Relaxed point defects in Ba2Sc2O5 (Pbam)

Each is one defect in a periodic cell, named by the atoms that it adds and removes. Nearby atoms may have rearranged, and its site needn't be the most stable one. Unless it was free, the lattice is the bulk crystal's, which may come from another functional.

One interstitial O atom (Ba16O41Sc16, net moment 2 μB), relaxed in r2SCAN with the lattice free:
73
Lattice="-5.9578 -0.0004 -8.0546 5.9578 0.0004 -8.0546 17.8726 -11.8095 -0.0001" pbc="T T T"
Sc 16.489 -10.266 -14.1
O 14.819 -8.934 -14.1
O 11.814 -8.74 -14.1
O 9.046 -5.95 -14.1
O 3.116 -2.833 -14.1
Sc 1.437 -1.592 -14.1
O -0.006 -0.041 -14.1
O 16.086 -10.651 -12.09
Ba 13.328 -10.306 -12.092
Ba 10.327 -7.397 -12.094
O 13.097 -7.079 -12.095
Ba 7.492 -4.439 -12.147
Ba 4.559 -1.52 -12.103
O 1.812 -1.176 -12.08
O 4.731 -4.656 -12.029
O 17.891 -11.806 -10.073
Sc 16.491 -10.233 -10.083
O 14.794 -8.986 -10.1
O 11.814 -8.748 -10.071
Sc 13.528 -7.486 -10.117
O 8.955 -5.901 -10.073
Sc 10.339 -4.316 -10.117
O 6.095 -3.055 -10.075
Sc 1.418 -1.569 -10.063
Sc 7.57 -7.487 -10.029
Sc 4.382 -4.316 -10.029
O 3.115 -2.816 -10.045
O 22.044 -10.651 -8.056
O 16.097 -10.626 -8.065
Ba 19.285 -10.305 -8.054
Ba 16.285 -7.396 -8.052
O 7.139 -7.08 -8.051
O 13.179 -7.147 -8.117
O 4.812 -4.723 -8.051
O 10.688 -4.655 -8.117
Ba 7.582 -4.406 -8.052
Ba 4.582 -1.496 -8.054
O -4.146 -1.177 -8.065
O 1.823 -1.151 -8.056
Ba 13.35 -10.282 -8.043
Ba 10.417 -7.363 -7.999
Ba 1.534 -4.439 -7.999
Ba -1.399 -1.52 -8.043
O 17.915 -11.761 -6.045
Sc 16.472 -10.21 -6.045
O 14.793 -8.969 -6.045
O 11.87 -8.86 -6.045
Sc 7.545 -7.464 -6.045
Sc 13.442 -7.397 -6.045
O 8.863 -5.852 -6.045
O 11.933 -5.901 -6.045
Sc 10.424 -4.405 -6.045
Sc 4.406 -4.339 -6.045
O 6.095 -3.063 -6.045
O 0.081 -2.942 -6.045
O 3.09 -2.868 -6.045
Sc 1.42 -1.536 -6.045
Ba 10.417 -7.363 -4.092
O 16.097 -10.626 -4.026
Ba 13.35 -10.282 -4.048
O 13.179 -7.147 -3.974
O 4.812 -4.723 -4.04
Ba 7.582 -4.406 -4.039
Ba 4.582 -1.496 -4.037
O 1.823 -1.151 -4.035
O 17.891 -11.806 -2.018
Sc 16.491 -10.233 -2.008
O 14.794 -8.986 -1.991
O 11.814 -8.748 -2.02
O 8.955 -5.901 -2.018
O 6.095 -3.055 -2.016
O 3.115 -2.816 -2.046
Sc 1.418 -1.569 -2.028

One interstitial Cu atom (Ba16CuO40Sc16, net moment 1 μB), relaxed in r2SCAN with the lattice free:
73
Lattice="-5.9698 0.0361 -8.1072 5.9698 -0.036 -8.1072 -17.8383 -11.6484 -0.0001" pbc="T T T"
O -10.718 -6.998 -16.207
O -17.875 -11.632 -14.166
O -12.054 -8.623 -14.166
Sc -10.342 -7.39 -14.181
O -8.885 -5.852 -14.189
O -5.754 -3.041 -14.152
O -2.78 -2.768 -14.174
Sc -7.51 -4.299 -14.149
Ba -16.457 -10.166 -12.189
Ba -13.489 -7.279 -12.17
O -10.722 -6.97 -12.168
O -4.123 -1.151 -12.167
O -13.706 -10.475 -12.14
O -7.107 -4.655 -12.138
Ba -4.34 -4.347 -12.137
Ba -1.372 -1.459 -12.118
Sc -19.294 -10.111 -10.175
Sc -13.345 -10.097 -10.154
O -12.075 -8.584 -10.155
Sc -10.319 -7.326 -10.158
Sc 1.485 -1.564 -10.154
Sc -4.505 -1.478 -10.175
O -17.792 -11.642 -10.141
O -15.049 -8.857 -10.133
O -9.046 -8.815 -10.126
O -8.944 -5.773 -10.118
Sc -7.487 -4.236 -10.125
O -5.775 -3.002 -10.141
O -2.814 -2.847 -10.126
Cu -20.819 -11.619 -8.1
O -13.659 -10.437 -8.1
O -19.531 -10.34 -8.1
Ba -16.509 -10.18 -8.1
Ba -10.831 -9.875 -8.1
Ba -7.518 -7.352 -8.1
Ba -13.557 -7.237 -8.1
O -10.735 -7.025 -8.1
O -7.111 -4.627 -8.1
O -1.125 -4.636 -8.1
Ba -10.242 -4.352 -8.1
Ba -4.341 -4.31 -8.1
Ba -1.029 -1.786 -8.1
Ba -7.29 -1.409 -8.1
O -4.268 -1.249 -8.1
O 1.8 -1.224 -8.1
O -17.792 -11.642 -6.058
O -15.049 -8.857 -6.067
O -9.046 -8.815 -6.074
O -8.944 -5.773 -6.082
Sc -7.487 -4.236 -6.074
O -5.775 -3.002 -6.059
O -2.814 -2.847 -6.074
Sc -19.294 -10.112 -6.024
Sc -13.345 -10.097 -6.046
O -12.075 -8.584 -6.045
Sc -10.319 -7.326 -6.042
Sc 1.485 -1.564 -6.046
Sc -4.505 -1.478 -6.024
O -13.706 -10.475 -4.06
O -7.107 -4.655 -4.061
Ba -4.34 -4.347 -4.062
Ba -1.372 -1.459 -4.082
Ba -16.457 -10.166 -4.011
Ba -13.489 -7.279 -4.03
O -10.722 -6.97 -4.031
O -4.123 -1.151 -4.033
Sc -7.51 -4.299 -2.051
O -17.875 -11.632 -2.034
O -12.054 -8.623 -2.034
Sc -10.342 -7.39 -2.018
O -8.885 -5.852 -2.011
O -5.754 -3.041 -2.048
O -2.78 -2.768 -2.026

One interstitial Li atom (Ba16LiO40Sc16), relaxed in r2SCAN with the lattice free:
73
Lattice="-5.9848 0.0496 -8.0042 5.9849 -0.0497 -8.0041 -17.8563 -11.739 0" pbc="T T T"
O -11.964 -8.754 -14.063
Sc -10.267 -7.457 -14.05
Sc -7.579 -4.283 -14.05
O -5.883 -2.986 -14.063
O -14.953 -8.881 -14.026
O -8.923 -5.87 -14.026
O -2.894 -2.859 -14.026
O 0.005 -0.001 -14.001
O -13.619 -10.53 -12.022
Ba -16.413 -10.281 -12.022
Ba -13.21 -7.665 -12.022
O -10.683 -7.107 -12.022
O -7.164 -4.633 -12.022
Ba -4.637 -4.075 -12.022
Ba -1.434 -1.459 -12.022
O -4.228 -1.21 -12.022
Sc -19.261 -10.155 -10.039
Sc -13.273 -10.242 -9.973
O -14.953 -8.881 -10.018
O -11.964 -8.754 -9.982
Sc -10.267 -7.457 -9.995
O -8.923 -5.87 -10.018
Sc -7.579 -4.283 -9.995
O -5.883 -2.986 -9.982
O -2.894 -2.859 -10.018
Sc 1.414 -1.586 -10.039
Sc -4.574 -1.498 -9.973
O 0.005 -0.001 -10.044
O -13.686 -10.595 -7.995
O -19.671 -10.545 -8.045
Ba -16.421 -10.268 -8.041
Ba -10.436 -10.318 -7.999
Ba -7.464 -7.385 -8.016
Ba -13.448 -7.335 -8.024
O -10.713 -7.033 -8.002
O -7.134 -4.707 -8.002
Ba -10.383 -4.356 -8.016
Ba -4.398 -4.405 -8.024
Ba -1.426 -1.472 -8.041
Ba -7.41 -1.422 -7.999
O 1.824 -1.195 -8.045
O -4.161 -1.145 -7.995
Sc -19.258 -10.192 -6.068
Sc 1.411 -1.548 -6.067
Sc -13.276 -10.204 -6.002
O -14.952 -8.873 -6.033
O -11.984 -8.706 -5.969
Sc -10.289 -7.451 -6.012
Sc -7.558 -4.29 -6.012
O -5.863 -3.034 -5.969
O -2.895 -2.868 -6.033
Sc -4.571 -1.536 -6.002
O 0.005 -0.001 -6.044
O -8.923 -5.87 -5.947
O -13.721 -10.601 -4.018
Ba -16.413 -10.3 -4.018
Ba -13.456 -7.31 -4.018
O -10.645 -6.922 -4.018
Li -8.923 -5.87 -4.018
O -7.202 -4.818 -4.018
Ba -4.391 -4.43 -4.018
Ba -1.434 -1.44 -4.018
O -4.126 -1.139 -4.018
O -11.984 -8.706 -2.067
O -8.923 -5.87 -2.09
O -5.863 -3.034 -2.067
O -14.952 -8.872 -2.003
Sc -10.289 -7.45 -2.025
Sc -7.558 -4.29 -2.025
O -2.895 -2.868 -2.003
O 0.005 -0.001 -1.992
O -10.713 -7.033 -0.035
O -7.134 -4.707 -0.035

One interstitial F atom (Ba16FO40Sc16, net moment 1 μB), relaxed in r2SCAN with the lattice free:
73
Lattice="-5.9564 -0.0111 -8.0639 5.9564 0.0111 -8.0639 17.8472 -11.7632 -0.0001" pbc="T T T"
Sc 16.453 -10.2 -14.097
O 14.762 -8.924 -14.097
O 11.781 -8.717 -14.097
O 8.929 -5.862 -14.097
O 6.05 -3.028 -14.097
O 3.061 -2.902 -14.097
Sc 1.443 -1.525 -14.097
O -0.038 -0.027 -14.097
O 16.045 -10.599 -12.099
Ba 13.276 -10.273 -12.085
Ba 10.34 -7.397 -12.087
O 13.08 -7.058 -12.074
O 4.771 -4.735 -12.089
Ba 7.536 -4.393 -12.09
Ba 4.485 -1.441 -12.127
O 1.703 -1.277 -12.017
Sc 16.478 -10.172 -10.108
O 14.756 -8.931 -10.074
Sc 7.525 -7.451 -10.074
Sc 13.482 -7.44 -10.055
O 8.928 -5.882 -10.065
Sc 4.375 -4.324 -10.074
Sc 10.331 -4.313 -10.055
O 6.069 -3.078 -10.113
O 3.101 -2.833 -10.055
O 0.005 0 -10.065
O 11.788 -8.686 -10.017
Sc 1.379 -1.592 -10.021
O 16.154 -10.487 -8.112
O 7.124 -7.069 -8.055
O 4.776 -4.706 -8.055
O 7.659 -1.266 -8.112
O 22.001 -10.588 -8.03
Ba 13.372 -10.323 -8.002
Ba 19.232 -10.262 -8.044
Ba 10.321 -7.371 -8.039
Ba 16.296 -7.386 -8.042
O 13.085 -7.029 -8.04
O 10.728 -4.724 -8.04
Ba 1.58 -4.404 -8.039
Ba 7.516 -4.367 -8.042
Ba -1.472 -1.452 -8.002
Ba 4.581 -1.491 -8.044
O 1.811 -1.165 -8.03
O 17.894 -11.737 -6.033
Sc 16.413 -10.239 -6.033
O 14.795 -8.862 -6.033
O 11.806 -8.736 -6.033
Sc 7.508 -7.464 -6.033
Sc 13.483 -7.422 -6.033
O 8.928 -5.902 -6.033
Sc 4.393 -4.311 -6.033
Sc 10.33 -4.331 -6.033
O 6.076 -3.047 -6.033
O 3.095 -2.84 -6.033
Sc 1.403 -1.564 -6.033
F -2.974 -0.006 -6.033
Ba 13.372 -10.323 -4.063
O 16.154 -10.487 -3.953
Ba 10.321 -7.371 -4.026
O 13.085 -7.029 -4.025
O 4.776 -4.706 -4.01
Ba 7.516 -4.367 -4.023
Ba 4.581 -1.491 -4.021
O 1.811 -1.165 -4.035
Sc 16.478 -10.172 -1.958
O 14.756 -8.931 -1.992
O 11.788 -8.686 -2.049
O 8.928 -5.882 -2.001
O 6.069 -3.078 -1.953
O 3.101 -2.833 -2.01
Sc 1.379 -1.592 -2.044
O 0.005 0 -2.001

One interstitial N atom (Ba16NO40Sc16, net moment 1 μB), relaxed in r2SCAN with the lattice free:
73
Lattice="-5.9759 -0.0106 -8.0508 5.9759 0.0107 -8.0508 17.9067 -11.7868 -0.0001" pbc="T T T"
Sc 16.481 -10.207 -14.081
O 14.79 -8.934 -14.082
O 8.967 -5.893 -14.117
O 6.077 -3.049 -14.08
O 3.089 -2.862 -14.065
Sc 1.387 -1.572 -14.075
O -0.022 0 -14.076
O 11.82 -8.712 -13.903
O 16.049 -10.63 -12.106
Ba 10.345 -7.358 -12.057
O 4.781 -4.73 -12.068
Ba 7.541 -4.396 -12.081
Ba 4.549 -1.493 -12.07
O 1.805 -1.171 -12.056
Ba 13.336 -10.299 -12.046
O 13.138 -7.023 -12.031
Sc 16.5 -10.211 -10.164
O 17.888 -11.774 -10.05
O 11.802 -8.74 -10.059
Sc 7.515 -7.47 -10.081
Sc 4.38 -4.323 -10.057
Sc 10.343 -4.34 -10.071
O 6.077 -3.048 -10.094
O 3.089 -2.845 -10.056
Sc 1.384 -1.56 -10.055
O 14.802 -8.945 -10.031
Sc 13.521 -7.455 -10.04
O 8.934 -5.891 -10.042
N 15.735 -10.964 -8.043
O 10.132 -10.61 -8.043
Ba 13.164 -10.329 -8.043
Ba 19.349 -10.286 -8.043
O 16.665 -9.988 -8.043
Ba 10.32 -7.365 -8.043
Ba 16.331 -7.314 -8.043
O 7.098 -7.119 -8.043
O 13.064 -7.041 -8.043
O 4.811 -4.673 -8.043
O 10.746 -4.679 -8.043
Ba 1.573 -4.412 -8.043
Ba 7.534 -4.397 -8.043
Ba -1.423 -1.679 -8.043
Ba 4.565 -1.504 -8.043
O 7.689 -1.267 -8.043
O 1.813 -1.172 -8.043
O 14.802 -8.945 -6.055
O 17.888 -11.774 -6.037
O 11.802 -8.74 -6.028
Sc 7.515 -7.47 -6.006
Sc 13.521 -7.455 -6.047
O 8.934 -5.891 -6.045
Sc 4.38 -4.323 -6.03
Sc 10.343 -4.34 -6.015
O 6.077 -3.049 -5.993
O 3.089 -2.845 -6.031
Sc 1.384 -1.56 -6.032
Sc 16.5 -10.211 -5.923
O 13.138 -7.023 -4.056
O 16.049 -10.63 -3.981
Ba 13.336 -10.299 -4.041
Ba 10.345 -7.358 -4.03
O 4.781 -4.731 -4.019
Ba 7.541 -4.396 -4.006
Ba 4.549 -1.493 -4.017
O 1.805 -1.171 -4.031
O 11.82 -8.712 -2.184
Sc 16.481 -10.207 -2.006
O 14.79 -8.934 -2.005
O 8.967 -5.893 -1.97
O 6.077 -3.049 -2.007
O 3.089 -2.862 -2.022
Sc 1.387 -1.572 -2.012
O -0.022 0 -2.011

One interstitial Ni atom (Ba16NiO40Sc16), relaxed in r2SCAN with the lattice free:
73
Lattice="-5.9759 -0.0298 -8.0822 5.9758 0.0299 -8.0822 17.8686 -11.6771 -0.0001" pbc="T T T"
O 17.894 -11.647 -14.162
Sc 16.445 -10.106 -14.15
O 14.736 -8.86 -14.123
O 8.892 -5.84 -14.123
O 6.13 -3.044 -14.142
O 3.156 -2.79 -14.105
Sc 1.406 -1.525 -14.122
Ba 10.31 -7.319 -12.155
O 16.059 -10.525 -12.141
Ba 13.288 -10.21 -12.14
O 13.05 -6.99 -12.126
O 4.816 -4.687 -12.129
Ba 7.557 -4.359 -12.101
Ba 4.578 -1.468 -12.115
O 1.807 -1.153 -12.115
O 14.71 -8.888 -10.151
Sc 16.46 -10.153 -10.133
O 17.74 -8.666 -10.109
O 11.736 -8.634 -10.114
Sc 7.49 -7.383 -10.141
Sc 13.434 -7.381 -10.139
O 8.974 -5.838 -10.132
Sc 4.4 -4.325 -10.141
Sc 10.408 -4.267 -10.139
O 6.102 -2.982 -10.109
O 3.131 -2.818 -10.133
Sc 1.421 -1.572 -10.105
O -0.028 -0.031 -10.093
O 16.035 -10.47 -8.087
O 22.027 -10.463 -8.087
Ba 13.24 -10.237 -8.087
Ba 19.263 -10.142 -8.087
Ba 15.97 -7.564 -8.087
Ba 10.272 -7.299 -8.087
O 7.255 -7.142 -8.087
O 13.106 -7.032 -8.087
Ni 5.945 -5.854 -8.087
O 4.635 -4.566 -8.087
O 10.736 -4.616 -8.087
Ba 1.619 -4.409 -8.087
Ba 7.872 -4.084 -8.087
Ba -1.349 -1.471 -8.087
Ba 4.579 -1.506 -8.087
O 1.815 -1.185 -8.087
O 7.807 -1.178 -8.087
O 17.74 -8.666 -6.064
O 11.736 -8.634 -6.06
O 6.102 -2.982 -6.064
Sc 1.421 -1.572 -6.068
O -0.028 -0.031 -6.08
Sc 16.46 -10.153 -6.04
O 14.71 -8.888 -6.023
Sc 7.49 -7.383 -6.033
Sc 13.434 -7.381 -6.035
O 8.974 -5.838 -6.041
Sc 4.4 -4.325 -6.033
Sc 10.408 -4.267 -6.035
O 3.131 -2.818 -6.041
Ba 7.557 -4.359 -4.073
Ba 4.578 -1.468 -4.058
O 1.807 -1.153 -4.058
O 16.059 -10.525 -4.033
Ba 13.288 -10.21 -4.033
Ba 10.31 -7.319 -4.018
O 13.05 -6.99 -4.047
O 4.816 -4.688 -4.044
O 14.736 -8.86 -2.051
O 3.156 -2.79 -2.068
Sc 1.406 -1.525 -2.051
O 17.894 -11.647 -2.011
Sc 16.445 -10.106 -2.023
O 8.892 -5.84 -2.05
O 6.13 -3.044 -2.031

One interstitial H atom (Ba16HO40Sc16, net moment 1 μB), relaxed in r2SCAN with the lattice free:
73
Lattice="-5.9715 0.0109 -8.0964 5.9571 -0.0176 -8.0862 -17.8647 -11.7137 -0.02" pbc="T T T"
O -15.036 -8.893 -14.181
O -12.047 -8.676 -14.166
Sc -10.348 -7.402 -14.161
O -8.916 -5.854 -14.158
Sc -7.493 -4.276 -14.168
O -5.807 -3.05 -14.168
O -0.022 -0.023 -14.183
O -2.876 -2.86 -14.103
O -13.741 -10.551 -12.161
Ba -16.514 -10.24 -12.173
O -7.105 -4.669 -12.165
Ba -1.482 -1.403 -12.157
Ba -13.513 -7.359 -12.145
O -10.749 -7.006 -12.145
Ba -4.392 -4.351 -12.117
O -4.284 -1.273 -12.054
Sc -7.594 -4.3 -10.261
Sc -13.32 -10.158 -10.153
Sc 1.381 -1.571 -10.164
O -17.879 -11.714 -10.14
Sc -19.27 -10.135 -10.107
O -15.042 -8.9 -10.143
O -12.044 -8.668 -10.147
Sc -10.346 -7.416 -10.13
O -8.916 -5.854 -10.118
O -2.851 -2.836 -10.102
Sc -4.612 -1.6 -10.041
O -5.838 -3.167 -9.922
H -6.571 -3.932 -8.239
O -19.665 -10.495 -8.097
O -13.681 -10.453 -8.145
Ba -16.435 -10.267 -8.065
Ba -10.543 -10.245 -8.097
Ba -13.471 -7.388 -8.094
Ba -7.54 -7.417 -8.094
O -10.747 -7.02 -8.105
O -4.796 -7.001 -8.089
O -1.189 -4.674 -8.097
O -7.215 -4.643 -8.104
Ba -4.107 -4.446 -8.081
Ba -10.352 -4.322 -8.093
Ba -1.359 -1.458 -8.091
O 1.739 -1.269 -8.138
O -4.111 -1.135 -8.086
Ba -7.487 -1.35 -8.048
O -5.827 -3.117 -6.199
Sc -13.38 -10.214 -6.079
Sc -19.285 -10.149 -6.082
O -15.012 -8.844 -6.073
O -12.045 -8.69 -6.078
Sc -10.351 -7.423 -6.081
O -8.887 -5.873 -6.103
O -2.836 -2.827 -6.079
Sc -4.58 -1.572 -6.113
O -0.045 -0.018 -6.062
Sc -7.561 -4.302 -5.959
Sc 1.449 -1.507 -6.047
Ba -16.425 -10.276 -4.087
Ba -13.487 -7.38 -4.08
O -10.73 -7.019 -4.061
Ba -4.389 -4.368 -4.093
Ba -1.388 -1.436 -4.074
O -4.198 -1.186 -4.102
O -13.667 -10.473 -4.013
O -7.113 -4.686 -4.039
O -5.806 -3.073 -2.055
O -2.846 -2.801 -2.102
O -15.026 -8.886 -2.023
O -12.048 -8.636 -2.018
Sc -10.335 -7.413 -2.032
O -8.901 -5.869 -2.034
Sc -7.503 -4.286 -2.039
O -0.059 -0.047 -1.991

One interstitial Fe atom (Ba16FeO40Sc16, net moment 2 μB), relaxed in r2SCAN with the lattice free:
73
Lattice="-5.9696 0.0364 -8.1242 5.9696 -0.0363 -8.1242 -17.837 -11.6534 -0.0001" pbc="T T T"
O -17.887 -11.647 -14.193
O -12.054 -8.623 -14.195
Sc -10.341 -7.399 -14.207
O -8.875 -5.865 -14.214
Sc -7.512 -4.308 -14.172
O -5.752 -3.043 -14.178
O -2.775 -2.759 -14.197
O -13.693 -10.47 -12.158
Ba -16.449 -10.17 -12.224
Ba -13.484 -7.28 -12.193
O -10.718 -6.973 -12.192
O -7.107 -4.655 -12.16
Ba -4.34 -4.348 -12.159
O -4.131 -1.158 -12.194
Ba -1.376 -1.458 -12.129
O -17.774 -11.634 -10.159
Sc -19.292 -10.12 -10.217
Sc -13.343 -10.1 -10.169
O -15.049 -8.869 -10.155
O -12.072 -8.586 -10.174
Sc -10.313 -7.319 -10.18
O -5.771 -3.005 -10.158
Sc 1.488 -1.565 -10.169
Sc -4.502 -1.471 -10.217
O -9.032 -8.798 -10.147
O -8.949 -5.763 -10.138
Sc -7.483 -4.229 -10.146
O -2.823 -2.866 -10.147
Fe -20.816 -11.623 -8.114
O -19.545 -10.352 -8.114
O -13.65 -10.431 -8.114
Ba -16.508 -10.183 -8.114
Ba -10.845 -9.844 -8.114
Ba -7.51 -7.354 -8.114
Ba -13.562 -7.234 -8.114
O -16.677 -6.968 -8.114
O -10.73 -7.03 -8.114
O -7.117 -4.624 -8.114
O -1.125 -4.634 -8.114
Ba -10.232 -4.358 -8.114
Ba -4.345 -4.31 -8.114
Ba -1.009 -1.82 -8.114
Ba -7.286 -1.409 -8.114
O -4.25 -1.24 -8.114
O 1.795 -1.233 -8.114
O -17.774 -11.634 -6.069
Sc -13.343 -10.099 -6.059
O -15.049 -8.869 -6.073
O -9.032 -8.798 -6.081
O -12.072 -8.585 -6.054
O -8.95 -5.763 -6.09
Sc -7.484 -4.229 -6.082
O -5.771 -3.004 -6.07
O -2.823 -2.866 -6.081
Sc 1.488 -1.565 -6.059
Sc -19.292 -10.12 -6.011
Sc -10.313 -7.319 -6.048
Sc -4.502 -1.471 -6.011
O -13.693 -10.47 -4.07
O -7.107 -4.655 -4.068
Ba -4.34 -4.348 -4.068
Ba -1.376 -1.458 -4.099
Ba -16.449 -10.17 -4.004
Ba -13.484 -7.28 -4.035
O -10.717 -6.973 -4.035
O -4.131 -1.158 -4.034
Sc -7.512 -4.308 -2.056
O -17.887 -11.647 -2.035
O -12.054 -8.623 -2.033
Sc -10.341 -7.399 -2.021
O -8.875 -5.865 -2.014
O -5.752 -3.042 -2.05
O -2.775 -2.759 -2.031

One interstitial Cl atom (Ba16ClO40Sc16, net moment 1 μB), relaxed in r2SCAN with the lattice free:
73
Lattice="-5.967 -0.0255 -8.2475 5.9324 -0.0075 -8.2215 17.8313 -11.7316 0.0142" pbc="T T T"
O 6.043 -3.227 -14.646
Sc 16.425 -10.21 -14.462
O 14.681 -8.986 -14.432
O 11.724 -8.696 -14.392
O 8.864 -5.935 -14.44
O 3.074 -2.878 -14.423
Sc 1.325 -1.677 -14.357
O -0.067 -0.092 -14.402
O 16.138 -10.441 -12.441
Ba 10.266 -7.437 -12.38
O 13.075 -7.125 -12.37
O 4.731 -4.71 -12.421
Ba 7.469 -4.459 -12.368
Ba 4.506 -1.542 -12.375
O 1.751 -1.249 -12.376
Ba 13.353 -10.134 -12.256
O 3.096 -2.866 -10.37
Sc 1.39 -1.639 -10.381
O 0.035 -0.037 -10.358
Sc 16.274 -10.349 -10.316
O 14.752 -8.833 -10.321
O 11.755 -8.739 -10.321
Sc 7.464 -7.538 -10.336
Sc 13.443 -7.421 -10.304
O 8.876 -5.96 -10.344
Sc 10.27 -4.373 -10.315
Sc 4.394 -4.326 -10.34
O 6.077 -3.12 -10.291
O -3.032 -0.048 -10.274
Ba -1.566 -1.439 -8.389
O 1.838 -1.174 -8.446
O 10.098 -10.557 -8.273
Ba 13.364 -10.307 -8.32
Ba 19.154 -10.254 -8.296
Ba 10.274 -7.454 -8.274
Ba 16.258 -7.468 -8.28
O 7.157 -7.157 -8.276
O 13.103 -7.124 -8.257
O 10.629 -4.804 -8.298
O 4.706 -4.737 -8.267
Ba 1.586 -4.533 -8.342
Ba 7.47 -4.429 -8.268
Ba 4.559 -1.513 -8.265
O 16.167 -10.403 -8.18
O 7.588 -1.335 -8.076
Sc 1.285 -1.694 -6.641
O 3.038 -2.854 -6.358
O -0.046 -0.128 -6.339
Sc 16.466 -10.208 -6.156
O 14.709 -8.997 -6.172
O 11.732 -8.669 -6.229
Sc 7.504 -7.48 -6.213
Sc 13.457 -7.497 -6.208
O 8.879 -5.91 -6.21
Sc 10.293 -4.355 -6.239
Sc 4.315 -4.337 -6.226
O 6.05 -3.174 -6.135
Cl 1.708 -1.321 -4.304
O 4.648 -4.724 -4.156
O 16.093 -10.589 -4.124
Ba 13.23 -10.273 -4.128
Ba 10.32 -7.439 -4.123
O 13.111 -7.128 -4.148
Ba 7.546 -4.46 -4.15
Ba 4.654 -1.426 -4.032
Sc 16.438 -10.223 -2.069
O 14.718 -8.987 -2.101
O 11.742 -8.693 -2.093
O 8.885 -5.849 -2.107
O 6.055 -3.106 -2.113
O 3.026 -2.95 -2.024
O -0.097 -0.102 -2.044
Sc 1.487 -1.469 -1.818
